Relaxed structures: Fm-3m YSe(100) on F-43m AlSb(100)

9 cells of YSe(100) on 8 of AlSb(100), with [01-1] along [001]; the film is strained by +1.2% and +1.2% in the plane and −0.1% along its normal. The learned potential PET-MAD placed the film on the substrate, for up to three pairs of terminations. DFT then relaxed up to 6 Å on each side of the interface, with the rest of the substrate held and the rest of the film rigid, and the same atoms of each slab alone.

The interface (64 Al, 64 Sb, 45 Se and 45 Y atoms), relaxed in r2SCAN+rVV10:
218
Lattice="8.7189 8.7189 0 -8.7189 8.7189 0 0 0 50.4" pbc="T T F"
Sb 1.915 4.372 6.949
Sb -2.444 8.731 6.949
Sb 6.275 8.731 6.949
Sb 1.915 13.091 6.949
Sb -1.899 4.371 6.954
Sb -6.259 8.73 6.954
Sb 2.46 8.73 6.954
Sb -1.899 13.09 6.954
Al 0.007 0.039 7.687
Al -4.352 4.399 7.687
Al 4.367 4.398 7.687
Al 0.007 8.758 7.687
Al -2.176 2.189 8.535
Al -6.535 6.549 8.535
Al 2.184 6.549 8.535
Al -2.163 6.553 8.534
Al -6.523 10.913 8.534
Al -2.176 10.908 8.535
Al 2.196 10.913 8.534
Al -2.163 15.272 8.534
Sb 0.01 2.143 10.126
Sb -4.349 6.503 10.126
Sb 4.37 6.503 10.126
Sb 0.01 6.577 10.132
Sb -4.35 10.936 10.132
Sb 0.01 10.862 10.126
Sb 4.369 10.936 10.132
Sb 0.01 15.296 10.132
Al 0 0 11.665
Al -4.359 4.359 11.665
Al 0 4.359 11.665
Al 4.359 4.359 11.665
Al -4.359 8.719 11.665
Al 0 8.719 11.665
Al 4.359 8.719 11.665
Al 0 13.078 11.665
Sb -2.18 4.359 13.206
Sb 2.18 4.359 13.206
Sb -6.539 8.719 13.206
Sb -2.18 8.719 13.206
Sb 2.18 8.719 13.206
Sb 6.539 8.719 13.206
Sb -2.18 13.078 13.206
Sb 2.18 13.078 13.206
Al -2.18 2.18 14.747
Al 2.18 2.18 14.747
Al -6.539 6.539 14.747
Al -2.18 6.539 14.747
Al 2.18 6.539 14.747
Al 6.539 6.539 14.747
Al -2.18 10.899 14.747
Al 2.18 10.899 14.747
Sb 0 2.18 16.288
Sb -4.359 6.539 16.288
Sb 0 6.539 16.288
Sb 4.359 6.539 16.288
Sb -4.359 10.899 16.288
Sb 0 10.899 16.288
Sb 4.359 10.899 16.288
Sb 0 15.258 16.288
Al 0 0 17.83
Al -4.359 4.359 17.83
Al 0 4.359 17.83
Al 4.359 4.359 17.83
Al -4.359 8.719 17.83
Al 0 8.719 17.83
Al 4.359 8.719 17.83
Al 0 13.078 17.83
Sb -2.18 4.359 19.371
Sb 2.18 4.359 19.371
Sb -6.539 8.719 19.371
Sb -2.18 8.719 19.371
Sb 2.18 8.719 19.371
Sb 6.539 8.719 19.371
Sb -2.18 13.078 19.371
Sb 2.18 13.078 19.371
Al -2.18 2.18 20.912
Al 2.18 2.18 20.912
Al -6.539 6.539 20.912
Al -2.18 6.539 20.912
Al 2.18 6.539 20.912
Al 6.539 6.539 20.912
Al -2.18 10.899 20.912
Al 2.18 10.899 20.912
Sb 0 2.18 22.454
Sb -4.359 6.539 22.454
Sb 0 6.539 22.454
Sb 4.359 6.539 22.454
Sb -4.359 10.899 22.454
Sb 0 10.899 22.454
Sb 4.359 10.899 22.454
Sb 0 15.258 22.454
Al 0 0 23.995
Al -4.359 4.359 23.995
Al 0 4.359 23.995
Al 4.359 4.359 23.995
Al -4.359 8.719 23.995
Al 0 8.719 23.995
Al 4.359 8.719 23.995
Al 0 13.078 23.995
Sb -2.171 4.298 25.489
Sb 2.219 4.43 25.52
Sb 6.506 8.732 25.479
Sb 2.166 13.025 25.473
Sb -2.179 8.691 25.571
Sb 2.186 8.665 25.567
Sb -6.534 8.819 25.558
Sb -2.178 13.07 25.594
Al -6.469 6.52 26.914
Al -2.207 6.429 27.026
Al 6.545 6.608 27.091
Al 2.147 10.865 27.051
Al 6.27 10.882 27.051
Al 2.254 2.334 27.164
Al 2.177 6.526 27.21
Al -2.126 10.862 27.16
Sb 0.122 15.179 28.46
Sb -0.101 6.111 28.641
Sb -4.392 6.622 28.64
Sb 4.165 11.558 28.577
Sb 0.09 10.445 28.719
Sb 4.417 6.547 28.789
Sb -4.22 11.067 28.81
Al 0.671 3.236 29.003
Al -5.981 8.897 29.026
Sb -1.119 1.185 29.133
Al 4.962 9.144 29.339
Al -0.841 12.879 29.356
Y -2.053 8.457 29.841
Y 3.401 13.576 31.08
Y 0.413 16.689 31.108
Y -2.823 13.559 31.42
Y 0.235 4.88 31.54
Y -5.542 10.694 31.622
Y 3.406 7.851 31.677
Y 6.038 10.569 31.729
Se -2.611 4.776 31.878
Se 3.087 4.884 31.922
Se -5.531 7.734 31.94
Se 0.345 7.845 31.882
Se -2.57 10.581 31.907
Y 0.309 10.725 31.899
Se 0.472 13.642 31.869
Se 6.321 7.62 31.99
Se 3.139 10.761 31.96
Se 0.324 1.965 32.141
Se -2.59 13.53 34.619
Y -2.602 4.851 34.736
Se 0.303 4.872 34.661
Se -2.587 7.727 34.714
Se 3.233 7.742 34.654
Y -5.483 7.761 34.743
Y 0.315 7.822 34.731
Se 6.127 10.642 34.707
Se -5.468 10.655 34.662
Y 0.331 13.537 34.734
Se 3.23 13.561 34.673
Se 0.329 16.46 34.71
Y 3.211 4.829 34.764
Y 6.138 7.731 34.771
Y -2.545 10.604 34.752
Y 3.173 10.644 34.77
Se 0.314 10.678 34.753
Y 0.349 1.94 34.85
Se 0.326 1.931 37.609
Se -2.58 4.838 37.609
Y 0.326 4.838 37.609
Se 3.232 4.838 37.609
Se -5.487 7.744 37.609
Y -2.58 7.744 37.609
Se 0.326 7.744 37.609
Y 3.232 7.744 37.609
Se 6.139 7.744 37.609
Y -5.487 10.65 37.609
Se -2.58 10.65 37.609
Y 0.326 10.65 37.609
Se 3.232 10.65 37.609
Y 6.139 10.65 37.609
Y -2.58 13.556 37.609
Se 0.326 13.556 37.609
Y 3.232 13.556 37.609
Y 0.326 16.463 37.609
Se 0.326 4.837 40.398
Se -2.581 7.743 40.398
Se 3.232 7.743 40.398
Se -5.487 10.65 40.398
Se 0.326 10.65 40.398
Se 6.138 10.65 40.398
Se -2.581 13.556 40.398
Se 3.232 13.556 40.398
Se 0.326 16.462 40.398
Y 0.326 1.929 40.533
Y -2.581 4.836 40.533
Y 3.232 4.836 40.533
Y -5.487 7.742 40.533
Y 0.326 7.742 40.533
Y 6.138 7.742 40.533
Y -2.581 10.648 40.533
Y 3.232 10.648 40.533
Y 0.326 13.555 40.533
Y 0.323 4.839 43.112
Y -2.583 7.745 43.112
Y 3.229 7.745 43.112
Y -5.49 10.652 43.112
Y 0.323 10.652 43.112
Y 6.135 10.652 43.112
Y -2.583 13.558 43.112
Y 3.229 13.558 43.112
Y 0.323 16.464 43.112
Se 0.323 1.933 43.492
Se -2.584 4.839 43.492
Se 3.229 4.839 43.492
Se -5.49 7.745 43.492
Se 0.323 7.745 43.492
Se 6.135 7.745 43.492
Se -2.584 10.652 43.492
Se 3.229 10.652 43.492
Se 0.323 13.558 43.492

The strained slab of Fm-3m YSe(100) alone (45 Se and 45 Y atoms), relaxed in r2SCAN+rVV10:
90
Lattice="8.7189 8.7189 0 -8.7189 8.7189 0 0 0 25.6" pbc="T T F"
Se 0.344 1.921 6.862
Se -2.563 4.828 6.863
Se 3.25 4.828 6.863
Se -5.469 7.734 6.862
Se 0.344 7.734 6.862
Se 6.156 7.734 6.862
Se -2.562 10.64 6.862
Se 3.251 10.64 6.862
Se 0.344 13.547 6.862
Y 0.344 4.827 7.294
Y -2.562 7.734 7.294
Y 3.25 7.735 7.294
Y -5.469 10.64 7.294
Y 0.344 10.64 7.294
Y 6.157 10.64 7.294
Y -2.562 13.546 7.294
Y 3.25 13.546 7.294
Y 0.344 16.453 7.294
Y 0.346 1.919 9.835
Y -2.56 4.826 9.835
Y 3.252 4.825 9.835
Y -5.467 7.733 9.835
Y 0.346 7.733 9.835
Y 6.159 7.733 9.835
Y -2.56 10.639 9.835
Y 3.252 10.638 9.835
Y 0.346 13.545 9.835
Se 0.346 4.826 10.025
Se -2.561 7.732 10.025
Se 3.252 7.732 10.025
Se -5.467 10.639 10.025
Se 0.346 10.639 10.025
Se 6.158 10.639 10.025
Se -2.561 13.545 10.025
Se 3.252 13.545 10.025
Se 0.346 16.451 10.025
Se 0.346 1.92 12.806
Se -2.56 4.827 12.806
Y 0.346 4.826 12.806
Se 3.253 4.827 12.806
Se -5.466 7.733 12.806
Y -2.56 7.733 12.806
Se 0.346 7.733 12.806
Y 3.253 7.733 12.806
Se 6.159 7.733 12.806
Y -5.466 10.639 12.806
Se -2.56 10.639 12.806
Y 0.346 10.639 12.806
Se 3.253 10.639 12.806
Y 6.159 10.639 12.806
Y -2.56 13.545 12.806
Se 0.346 13.545 12.806
Y 3.253 13.545 12.806
Y 0.346 16.452 12.806
Se 0.346 4.826 15.595
Se -2.56 7.732 15.595
Se 3.252 7.732 15.595
Se -5.467 10.639 15.595
Se 0.346 10.639 15.595
Se 6.159 10.639 15.595
Se -2.56 13.545 15.595
Se 3.252 13.545 15.595
Se 0.346 16.451 15.595
Y 0.346 1.918 15.729
Y -2.56 4.824 15.729
Y 3.252 4.824 15.729
Y -5.467 7.731 15.729
Y 0.346 7.731 15.729
Y 6.159 7.731 15.729
Y -2.56 10.637 15.729
Y 3.252 10.637 15.729
Y 0.346 13.543 15.729
Y 0.343 4.828 18.309
Y -2.563 7.734 18.309
Y 3.249 7.734 18.309
Y -5.47 10.64 18.309
Y 0.343 10.64 18.309
Y 6.156 10.64 18.309
Y -2.563 13.547 18.309
Y 3.249 13.547 18.309
Y 0.343 16.453 18.309
Se 0.343 1.922 18.689
Se -2.563 4.828 18.689
Se 3.249 4.828 18.689
Se -5.47 7.734 18.689
Se 0.343 7.734 18.689
Se 6.155 7.734 18.689
Se -2.563 10.64 18.689
Se 3.249 10.64 18.689
Se 0.343 13.547 18.689

The interface (64 Al, 64 Sb, 45 Se and 45 Y atoms), relaxed in r2SCAN+rVV10:
218
Lattice="8.7189 8.7189 0 -8.7189 8.7189 0 0 0 53.76" pbc="T T F"
Sb 2.084 4.363 7.268
Sb -2.275 8.722 7.268
Sb 6.444 8.722 7.268
Sb 2.084 13.082 7.268
Al 2.192 2.814 9.282
Al 2.196 5.917 9.277
Al -2.167 7.173 9.282
Al 6.552 7.173 9.282
Al -2.163 10.276 9.277
Al 6.556 10.276 9.277
Al 2.192 11.533 9.282
Al 2.197 14.636 9.277
Sb 0.013 2.181 10.678
Sb -4.346 6.54 10.678
Sb 4.373 6.54 10.678
Sb 0.017 6.556 10.671
Sb -4.342 10.915 10.671
Sb 0.013 10.9 10.678
Sb 4.377 10.915 10.671
Sb 0.017 15.274 10.671
Al -4.339 4.366 12.234
Al -0.022 4.369 12.223
Al -8.699 8.725 12.234
Al -4.381 8.729 12.223
Al 0.02 8.725 12.234
Al 4.338 8.729 12.223
Al -4.339 13.085 12.234
Al -0.022 13.088 12.223
Sb -2.18 4.359 13.762
Sb 2.18 4.359 13.762
Sb -6.539 8.719 13.762
Sb -2.18 8.719 13.762
Sb 2.18 8.719 13.762
Sb 6.539 8.719 13.762
Sb -2.18 13.078 13.762
Sb 2.18 13.078 13.762
Al -2.18 2.18 15.304
Al 2.18 2.18 15.304
Al -6.539 6.539 15.304
Al -2.18 6.539 15.304
Al 2.18 6.539 15.304
Al 6.539 6.539 15.304
Al -2.18 10.899 15.304
Al 2.18 10.899 15.304
Sb 0 2.18 16.845
Sb -4.359 6.539 16.845
Sb 0 6.539 16.845
Sb 4.359 6.539 16.845
Sb -4.359 10.899 16.845
Sb 0 10.899 16.845
Sb 4.359 10.899 16.845
Sb 0 15.258 16.845
Al 0 0 18.386
Al -4.359 4.359 18.386
Al 0 4.359 18.386
Al 4.359 4.359 18.386
Al -4.359 8.719 18.386
Al 0 8.719 18.386
Al 4.359 8.719 18.386
Al 0 13.078 18.386
Sb -2.18 4.359 19.928
Sb 2.18 4.359 19.928
Sb -6.539 8.719 19.928
Sb -2.18 8.719 19.928
Sb 2.18 8.719 19.928
Sb 6.539 8.719 19.928
Sb -2.18 13.078 19.928
Sb 2.18 13.078 19.928
Al -2.18 2.18 21.469
Al 2.18 2.18 21.469
Al -6.539 6.539 21.469
Al -2.18 6.539 21.469
Al 2.18 6.539 21.469
Al 6.539 6.539 21.469
Al -2.18 10.899 21.469
Al 2.18 10.899 21.469
Sb 0 2.18 23.01
Sb -4.359 6.539 23.01
Sb 0 6.539 23.01
Sb 4.359 6.539 23.01
Sb -4.359 10.899 23.01
Sb 0 10.899 23.01
Sb 4.359 10.899 23.01
Sb 0 15.258 23.01
Al 0 0 24.552
Al -4.359 4.359 24.552
Al 0 4.359 24.552
Al 4.359 4.359 24.552
Al -4.359 8.719 24.552
Al 0 8.719 24.552
Al 4.359 8.719 24.552
Al 0 13.078 24.552
Sb -2.18 4.359 26.093
Sb 2.18 4.359 26.093
Sb -6.539 8.719 26.093
Sb -2.18 8.719 26.093
Sb 2.18 8.719 26.093
Sb 6.539 8.719 26.093
Sb -2.18 13.078 26.093
Sb 2.18 13.078 26.093
Al -2.127 2.188 27.594
Al 6.483 6.531 27.589
Al -6.423 6.579 27.56
Al 2.077 10.86 27.569
Al -2.186 6.535 27.679
Al 2.096 6.521 27.713
Al -6.46 10.918 27.72
Al -2.17 10.904 27.677
Sb 0.05 15.162 28.929
Sb 4.317 11.001 28.955
Sb -4.365 6.595 29.222
Sb 0.006 10.855 29.22
Sb -0.019 2.261 29.276
Sb 4.371 6.46 29.264
Sb -0.083 6.753 29.387
Sb -4.268 10.709 29.39
Al -8.264 8.58 30.325
Al 3.899 8.85 30.326
Al -1.005 4.506 30.42
Al -3.358 12.96 30.438
Al 0.802 13.104 30.495
Al 3.555 13.07 30.511
Al -3.919 8.489 31.18
Al -0.428 8.987 31.193
Sb -2.994 4.116 32.084
Sb -6.499 8.382 32.135
Sb -1.364 13.451 32.065
Sb 2.146 9.052 32.155
Y -4.942 6.04 33.804
Y 0.647 11.585 33.771
Y -2.152 8.817 33.919
Se 0.747 3.061 34.679
Se 3.703 5.887 34.695
Se 6.575 8.823 34.684
Y -2.196 3.062 34.81
Y -7.859 8.835 34.785
Y 3.561 8.823 34.793
Se 3.538 11.817 34.849
Se 0.876 14.536 34.85
Y -2.085 14.574 34.803
Se -2.115 6.075 34.932
Y 0.814 5.991 34.956
Se -4.872 8.786 35.02
Se 0.562 8.9 35.043
Se -2.162 11.57 34.955
Y -5.083 11.706 34.982
Y 0.751 3.019 37.642
Y 3.691 5.92 37.65
Se -2.151 3.033 37.69
Se -5.038 5.928 37.694
Se 0.777 5.925 37.741
Se -7.956 8.827 37.684
Se 3.674 8.835 37.688
Y 6.578 8.838 37.655
Se 0.754 11.742 37.709
Y 3.659 11.747 37.707
Se -2.129 14.637 37.688
Y 0.779 14.636 37.705
Y -2.131 5.936 37.752
Y -5.061 8.845 37.788
Se -2.143 8.831 37.75
Y 0.777 8.836 37.796
Se -5.062 11.746 37.755
Y -2.159 11.728 37.761
Y -2.143 3.02 40.594
Se 0.764 3.02 40.594
Y -5.049 5.927 40.594
Se -2.143 5.927 40.594
Y 0.764 5.927 40.594
Se 3.67 5.927 40.594
Y -7.955 8.833 40.594
Se -5.049 8.833 40.594
Y -2.142 8.833 40.594
Se 0.764 8.833 40.594
Y 3.67 8.833 40.594
Se 6.576 8.833 40.594
Y -5.049 11.739 40.594
Se -2.143 11.739 40.594
Y 0.764 11.739 40.594
Se 3.67 11.739 40.594
Y -2.143 14.646 40.594
Se 0.764 14.646 40.594
Se -2.143 3.02 43.383
Se -5.049 5.926 43.383
Se 0.764 5.926 43.383
Se -7.955 8.832 43.383
Se -2.143 8.832 43.383
Se 3.67 8.832 43.383
Se -5.049 11.739 43.383
Se 0.763 11.739 43.383
Se -2.143 14.645 43.383
Y 0.763 3.018 43.517
Y -2.143 5.925 43.517
Y 3.67 5.925 43.517
Y -5.049 8.831 43.517
Y 0.763 8.831 43.517
Y 6.576 8.831 43.517
Y -2.143 11.737 43.517
Y 3.67 11.737 43.517
Y 0.763 14.643 43.517
Y -2.146 3.022 46.096
Y -5.052 5.928 46.096
Y 0.76 5.928 46.096
Y -7.958 8.834 46.096
Y -2.146 8.834 46.096
Y 3.667 8.834 46.096
Y -5.052 11.741 46.096
Y 0.76 11.741 46.096
Y -2.146 14.647 46.096
Se 0.76 3.022 46.476
Se -2.146 5.928 46.476
Se 3.667 5.928 46.476
Se -5.052 8.834 46.476
Se 0.76 8.834 46.476
Se 6.573 8.834 46.476
Se -2.146 11.741 46.476
Se 3.667 11.741 46.476
Se 0.76 14.647 46.476
